Relaxed surfaces of Bi2Te3 (C2/m)

Miller indices refer to the conventional cell with roughly a = 15.5 Å, b = 4.3 Å, c = 9.7 Å, beta = 94.0°. A slab's termination, or an adsorbate's site, needn't be the most stable one. Unless it was free, the lattice is the bulk crystal's, which may come from another functional.

A (001) slab (8 Bi and 12 Te atoms), relaxed in r2SCAN+rVV10:
20
Lattice="4.3223 0 0 -2.1611 7.8671 0 0 0 32.0646" pbc="T T F"
Te 0.001 7.467 7.141
Te 0.001 3.338 7.272
Bi 0 0.818 8.758
Bi 2.162 4.686 8.98
Te 2.162 2.494 10.918
Te 0.001 6.098 10.991
Bi 0.003 3.87 12.918
Bi 2.162 7.714 13.07
Te 2.161 1.212 14.606
Te 2.163 5.234 14.651
Te -0.001 2.633 17.413
Te 0 6.655 17.459
Bi -0.001 0.153 18.995
Bi 2.158 3.997 19.147
Te 2.16 1.769 21.074
Te -0.001 5.373 21.147
Bi 0 3.181 23.085
Bi 2.161 7.049 23.307
Te 2.16 4.529 24.793
Te 2.161 0.4 24.923

A (10-1) slab (12 Bi and 18 Te atoms), relaxed in r2SCAN+rVV10 with the first 12 atoms held:
30
Lattice="4.3223 0 0 0 18.0885 0 0 0 28.4212" pbc="T T F"
Te 2.161 14.543 11.664
Te 2.161 8.636 12.324
Bi 0 16.638 12.334
Te 2.161 0.807 13.243
Te 0 11.368 13.854
Bi 0 3.329 14.064
Bi 2.161 13.351 14.357
Te 2.161 5.313 14.567
Te 0 15.874 15.178
Bi 2.161 0.043 16.088
Te 0 8.045 16.098
Te 0 2.137 16.757
Te 0 2.883 7.295
Bi 2.161 4.968 8.101
Te 0 7.232 8.812
Te 2.161 17.797 9.326
Bi 2.161 9.877 9.623
Bi 0 1.652 9.921
Te 0 11.815 9.974
Te 2.161 4.215 10.887
Bi 0 6.563 11.676
Bi 2.161 10.118 16.745
Te 0 12.466 17.534
Te 2.161 4.866 18.448
Bi 2.161 15.029 18.5
Bi 0 6.804 18.799
Te 0 16.972 19.096
Te 2.161 9.449 19.609
Bi 0 11.713 20.32
Te 2.161 13.798 21.126
